Relaxed structures from a DFT study of the reaction O-H* + HfCp(NMe2)3 → O-Hf(C5H5)(NMe2)2* + HNMe2 (first ligand exchange) on hydroxylated monoclinic HfO2(-111), with 2.3 terminal OH and 2.3 bridging OH per nm²

They can include metastable forms and reference structures, such as a clean host or a free molecule. Learned potentials proposed many of the starting structures, and made any amorphous part.

A slab (C9H28Hf37N2O78), relaxed in r2SCAN+rVV10 with the first 45 atoms held:
154
Lattice="11.8704 0 0 -4.9449 11.0328 0 0 0 30" pbc="T T F"
H 5.751 0.775 6.004
H 0.148 4.439 6
H 6.411 8.122 6.001
O 6.536 0.742 6.556
O 0.933 4.409 6.553
O 7.196 8.091 6.554
H 7.313 2.317 6.789
H 1.708 5.995 6.787
H -3.897 9.674 6.787
O 7.827 3.063 7.194
O 2.221 6.74 7.193
O -3.384 10.418 7.194
O 10.59 0.437 7.717
O 4.985 4.115 7.717
O -0.62 7.793 7.717
O 4.18 0.523 7.891
O -1.425 4.201 7.891
O 4.84 7.878 7.891
O 1.743 1.992 8.309
Hf 9.5 2.307 8.263
O 8.008 5.67 8.308
Hf 3.895 5.984 8.263
O 2.403 9.348 8.307
Hf -1.71 9.662 8.263
Hf 6.26 0.164 8.485
O 8.253 0.694 8.528
Hf 3.756 2.563 8.468
Hf 0.655 3.841 8.484
O 2.648 4.372 8.528
Hf -1.849 6.241 8.467
Hf 6.92 7.519 8.484
O -2.957 8.05 8.527
Hf 4.416 9.918 8.467
Hf 0.508 0.409 8.787
Hf 6.774 4.087 8.787
Hf 1.168 7.764 8.787
O 5.817 2.115 9.188
O 0.213 5.793 9.187
O 6.478 9.47 9.187
O -0.555 2.245 9.378
O 5.71 5.923 9.378
O 0.105 9.6 9.378
O 8.502 3.201 9.729
O 2.897 6.879 9.728
O -2.708 10.556 9.728
O 3.697 2.759 10.431
O -1.905 6.453 10.44
O 4.36 10.12 10.431
O 6.606 0.147 10.789
O 1.01 3.823 10.791
O 7.286 7.504 10.799
O 0.206 0.293 10.937
O 6.474 3.981 10.938
O 0.866 7.663 10.949
Hf 5.493 1.972 11.288
Hf -0.126 5.668 11.32
Hf 6.157 9.329 11.292
Hf -0.268 2.275 11.528
Hf 6.001 5.964 11.536
O 4.225 0.41 11.63
O -1.383 4.084 11.599
O 4.881 7.774 11.601
Hf 0.386 9.639 11.608
O 9.624 1.679 11.665
Hf 8.512 3.49 11.746
O 4.019 5.367 11.673
Hf 2.899 7.183 11.745
O -1.581 9.026 11.692
Hf -2.685 10.834 11.75
Hf 8.358 0.122 11.973
Hf 2.757 3.807 11.968
Hf -2.816 7.449 12.022
O 1.779 1.772 12.345
O 8.046 5.468 12.362
O 2.419 9.168 12.356
O 7.225 1.946 12.503
O 1.632 5.638 12.504
O -3.965 9.304 12.514
O 4.559 3.009 12.83
O 5.207 10.365 12.833
O -1.058 6.634 12.891
O -0.27 2.55 13.556
O 6.01 6.248 13.556
O 0.334 9.874 13.657
O 8.808 3.488 13.894
O 3.203 7.224 13.901
O 2.404 3.673 14.048
O -2.379 10.852 13.98
O -3.143 7.349 14.14
O 3.096 11.031 14.077
Hf 1.478 1.676 14.461
Hf 7.731 5.35 14.485
Hf 2.101 9.047 14.493
O 6.244 8.756 14.693
O 5.606 1.41 14.833
Hf 7.596 1.927 14.803
Hf 4.505 3.25 14.776
Hf 2.012 5.606 14.783
Hf -3.657 9.296 14.763
Hf 5.138 10.566 14.793
O 0.006 5.052 14.852
O 0.227 0.105 14.974
Hf -1.265 3.442 15.019
O 6.525 3.782 14.992
Hf -1.104 6.841 14.965
Hf 4.993 7.161 15.008
O 0.921 7.436 14.987
Hf -0.627 10.904 15.237
O 4.099 5.251 15.294
O 9.684 1.568 15.419
O 3.261 1.746 15.483
O 9.485 5.255 15.537
O -1.543 8.913 15.603
O 3.929 9.023 15.569
O 0.445 2.674 16.091
O 6.675 6.404 16.098
O 1.183 10.087 16.098
H 1.027 3.381 16.442
H 7.182 7.156 16.473
H 1.712 10.826 16.494
O 1.965 5.071 16.744
O -3.846 8.801 16.706
O 7.393 1.365 16.758
H 8.234 1.32 17.221
H 1.181 5.243 17.268
N -0.956 6.936 17.345
H 1.619 0.526 17.375
H 1.183 7.203 17.398
H 0.289 8.659 17.499
H -0.482 4.867 17.591
N -1.324 10.818 17.575
H 2.838 1.765 17.663
Hf -2.186 8.754 17.697
C 0.264 7.61 17.828
C 2.545 0.745 17.915
H -2.146 5.294 17.908
H 5.231 1.118 18.009
C -1.126 5.65 18.021
C 4.779 0.197 18.395
H 0.612 10.47 18.412
H 0.349 7.566 18.918
H 2.33 0.717 18.987
H 6.829 7.937 18.958
H -0.881 5.715 19.087
H 4.471 0.397 19.428
C 7.78 8.199 19.393
H -4.224 10.403 19.537
H 8.776 6.236 19.583
C -3.046 7.307 19.681
C -3.647 9.503 19.675
C -1.95 8.059 20.176
C -2.323 9.416 20.174
H -1.015 7.661 20.539
H -1.718 10.237 20.523

A slab (C9H28Hf37N2O78), relaxed in r2SCAN+rVV10 with the first 45 atoms held:
154
Lattice="11.8704 0 0 -4.9449 11.0328 0 0 0 30" pbc="T T F"
H 5.751 0.775 6.004
H 0.148 4.439 6
H 6.411 8.122 6.001
O 6.536 0.742 6.556
O 0.933 4.409 6.553
O 7.196 8.091 6.554
H 7.313 2.317 6.789
H 1.708 5.995 6.787
H -3.897 9.674 6.787
O 7.827 3.063 7.194
O 2.221 6.74 7.193
O -3.384 10.418 7.194
O 10.59 0.437 7.717
O 4.985 4.115 7.717
O -0.62 7.793 7.717
O 4.18 0.523 7.891
O -1.425 4.201 7.891
O 4.84 7.878 7.891
O 1.743 1.992 8.309
Hf 9.5 2.307 8.263
O 8.008 5.67 8.308
Hf 3.895 5.984 8.263
O 2.403 9.348 8.307
Hf -1.71 9.662 8.263
Hf 6.26 0.164 8.485
O 8.253 0.694 8.528
Hf 3.756 2.563 8.468
Hf 0.655 3.841 8.484
O 2.648 4.372 8.528
Hf -1.849 6.241 8.467
Hf 6.92 7.519 8.484
O -2.957 8.05 8.527
Hf 4.416 9.918 8.467
Hf 0.508 0.409 8.787
Hf 6.774 4.087 8.787
Hf 1.168 7.764 8.787
O 5.817 2.116 9.188
O 0.213 5.793 9.187
O 6.478 9.47 9.187
O -0.556 2.245 9.378
O 5.71 5.923 9.378
O 0.104 9.6 9.378
O 8.502 3.201 9.728
O 2.897 6.879 9.728
O -2.708 10.556 9.728
O 3.696 2.752 10.431
O -1.908 6.453 10.44
O 4.359 10.117 10.431
O 6.606 0.144 10.789
O 1.007 3.823 10.79
O 7.285 7.504 10.801
O 0.207 0.293 10.937
O 6.475 3.981 10.937
O 0.866 7.663 10.949
Hf 5.495 1.97 11.286
Hf -0.13 5.67 11.321
Hf 6.159 9.328 11.292
Hf -0.269 2.275 11.531
Hf 6.001 5.963 11.536
O 4.225 0.411 11.633
O -1.385 4.084 11.601
O 4.883 7.773 11.608
Hf 0.384 9.638 11.609
O 9.623 1.679 11.664
Hf 8.512 3.49 11.747
O 4.018 5.366 11.664
Hf 2.9 7.182 11.743
O -1.582 9.029 11.691
Hf -2.686 10.838 11.752
Hf 8.359 0.121 11.972
Hf 2.757 3.805 11.96
Hf -2.813 7.45 12.024
O 1.776 1.775 12.351
O 8.041 5.47 12.364
O 2.42 9.164 12.359
O 7.225 1.945 12.501
O 1.631 5.636 12.502
O -3.964 9.306 12.515
O 4.566 3.014 12.825
O 5.208 10.367 12.832
O -1.06 6.639 12.889
O -0.274 2.549 13.559
O 5.988 6.219 13.564
O 0.335 9.876 13.656
O 8.801 3.487 13.895
O 3.206 7.206 13.898
O 2.421 3.679 14.036
O -2.38 10.859 13.986
O -3.149 7.346 14.141
O 3.094 11.029 14.074
Hf 1.47 1.686 14.474
Hf 7.731 5.348 14.487
Hf 2.1 9.044 14.489
O 6.243 8.753 14.692
O 5.598 1.415 14.825
Hf 7.594 1.927 14.799
Hf 4.507 3.25 14.77
O 0.002 5.052 14.824
Hf 1.991 5.603 14.766
Hf -3.656 9.297 14.764
Hf 5.137 10.566 14.791
O 0.225 0.105 14.978
Hf -1.265 3.442 15.03
O 6.519 3.783 15
Hf -1.107 6.839 14.978
Hf 4.992 7.161 15.009
O 0.923 7.436 14.988
Hf -0.63 10.904 15.238
O 9.676 1.563 15.415
O 4.074 5.262 15.382
O 3.26 1.757 15.493
O 9.485 5.251 15.536
O -1.542 8.912 15.596
O 3.926 9.018 15.566
O 0.432 2.683 16.088
O 6.674 6.406 16.099
O 1.188 10.097 16.086
H 0.971 3.429 16.461
H 7.185 7.158 16.47
H 1.715 10.833 16.49
O 1.815 4.934 16.704
O -3.843 8.792 16.702
O 7.383 1.371 16.756
H 2.667 4.861 17.143
H 8.221 1.329 17.224
N -0.952 6.93 17.336
H 0.423 8.563 17.336
H 1.64 0.534 17.392
H 1.165 6.995 17.518
H -0.288 4.952 17.644
N -1.313 10.798 17.578
H 2.874 1.753 17.692
Hf -2.182 8.736 17.697
C 0.289 7.582 17.802
C 2.57 0.733 17.933
H -2.043 5.198 17.853
H 5.276 1.053 18.036
C -1.06 5.633 18.017
C 4.797 0.138 18.408
H 0.609 10.389 18.415
H 0.305 7.683 18.895
H 6.82 7.928 18.925
H 2.356 0.694 19.005
H -0.895 5.735 19.096
H 4.49 0.33 19.442
C 7.771 8.176 19.37
H 8.764 6.205 19.51
C -3.06 7.272 19.642
H -4.221 10.379 19.551
C -3.65 9.473 19.676
C -1.964 8.01 20.159
C -2.329 9.369 20.178
H -1.032 7.6 20.513
H -1.72 10.18 20.545

A slab (C9H28Hf37N2O78), relaxed in r2SCAN+rVV10 with the first 45 atoms held:
154
Lattice="11.8704 0 0 -4.9449 11.0328 0 0 0 30" pbc="T T F"
H 5.751 0.775 6.004
H 0.148 4.439 6
H 6.411 8.122 6.001
O 6.536 0.742 6.556
O 0.933 4.409 6.553
O 7.196 8.091 6.554
H 7.313 2.317 6.789
H 1.708 5.995 6.787
H -3.897 9.674 6.787
O 7.827 3.063 7.194
O 2.221 6.74 7.193
O -3.384 10.418 7.194
O 10.59 0.437 7.717
O 4.985 4.115 7.717
O -0.62 7.793 7.717
O 4.18 0.523 7.891
O -1.425 4.201 7.891
O 4.84 7.878 7.891
O 1.743 1.992 8.309
Hf 9.5 2.307 8.263
O 8.008 5.67 8.308
Hf 3.895 5.984 8.263
O 2.403 9.348 8.307
Hf -1.71 9.662 8.263
Hf 6.26 0.164 8.485
O 8.253 0.694 8.528
Hf 3.756 2.563 8.468
Hf 0.655 3.841 8.484
O 2.648 4.372 8.528
Hf -1.849 6.241 8.467
Hf 6.92 7.519 8.484
O -2.957 8.05 8.527
Hf 4.416 9.918 8.467
Hf 0.508 0.409 8.787
Hf 6.774 4.087 8.787
Hf 1.168 7.764 8.787
O 5.817 2.116 9.188
O 0.213 5.793 9.187
O 6.478 9.47 9.187
O -0.556 2.245 9.378
O 5.71 5.923 9.378
O 0.104 9.6 9.378
O 8.502 3.201 9.728
O 2.897 6.879 9.728
O -2.708 10.556 9.728
O 3.706 2.765 10.427
O -1.909 6.439 10.427
O 4.364 10.138 10.453
O 6.634 0.149 10.81
O 1.004 3.828 10.774
O 7.265 7.517 10.8
O 0.198 0.29 10.942
O 6.473 3.981 10.949
O 0.867 7.66 10.935
Hf 5.515 1.973 11.291
Hf -0.114 5.648 11.284
Hf 6.118 9.349 11.331
Hf -0.276 2.273 11.539
Hf 0.395 9.639 11.533
O 4.223 0.418 11.582
O -1.385 4.092 11.609
Hf 6.005 5.964 11.589
O 4.877 7.759 11.604
O 9.63 1.673 11.708
O 4.028 5.36 11.7
Hf 2.913 7.175 11.746
O -1.598 9.042 11.677
Hf -2.693 10.862 11.726
Hf 8.504 3.511 11.769
Hf 2.758 3.792 11.956
Hf -2.854 7.455 11.964
Hf 8.4 0.101 12.055
O 1.76 1.797 12.322
O 8.034 5.487 12.365
O 2.431 9.15 12.361
O 7.244 1.957 12.523
O 1.631 5.627 12.485
O -3.986 9.308 12.532
O 4.542 2.992 12.823
O -1.053 6.693 12.817
O 5.209 10.257 12.964
O -0.3 2.535 13.561
O 6.015 6.292 13.628
O 0.383 9.915 13.556
O 8.788 3.547 13.941
O 3.163 7.195 13.916
O -2.374 10.909 13.88
O 2.393 3.632 14.038
O 8.029 0.009 14.146
O -3.165 7.361 14.075
Hf 1.457 1.705 14.472
Hf 2.116 9.041 14.482
O -0.026 5.065 14.646
Hf 7.687 5.438 14.612
O 5.596 1.399 14.7
Hf 1.957 5.592 14.73
Hf -3.565 9.325 14.659
Hf 7.584 1.963 14.803
Hf 4.479 3.198 14.775
Hf -1.103 6.881 14.774
O 0.252 0.099 14.873
Hf -1.277 3.489 15.014
O 6.478 3.8 15.028
O 0.892 7.446 15.013
Hf -0.582 10.858 15.014
Hf 4.895 7.11 15.146
Hf 5.156 10.613 15.063
O 4.011 5.19 15.262
O 6.336 8.743 15.253
O -1.525 8.934 15.333
O 9.64 1.619 15.484
O 3.883 8.999 15.492
O 3.255 1.662 15.566
O -2.309 5.367 15.595
O 0.415 2.726 16.054
O 1.064 10.087 16.106
O 6.855 6.493 16.164
H 0.924 3.505 16.43
H 1.562 10.865 16.476
O 7.205 1.418 16.735
O 1.607 4.962 16.658
O -3.537 9.181 16.755
H -2.628 9.03 17.033
H 7.975 1.385 17.308
H 2.343 4.875 17.267
H 0.672 0.195 17.409
N 4.614 7.025 17.389
Hf 6.663 8.155 17.44
N 5.68 10.286 17.407
H 3.043 8.445 17.523
H 3.979 5.013 17.584
H 5.713 5.212 17.561
H 11.188 1.277 17.679
H 3.566 10.181 17.664
C 11.577 0.279 17.895
C 4.792 5.661 17.921
H 2.559 6.8 17.875
C 3.369 7.527 17.991
C 4.454 10.529 18.185
H 9.287 0.573 18.367
H -2.474 7.044 18.603
H 11.726 0.209 18.981
H 4.778 5.648 19.015
C 8.473 7.392 19.044
H 7.265 5.535 19.115
H 3.49 7.705 19.069
H 4.468 10.055 19.176
C 7.345 6.591 19.316
H -3.051 9.577 19.347
C -3.695 8.717 19.445
C 6.344 7.424 19.863
C 6.859 8.737 19.939
H 5.363 7.123 20.192
H 6.336 9.599 20.32
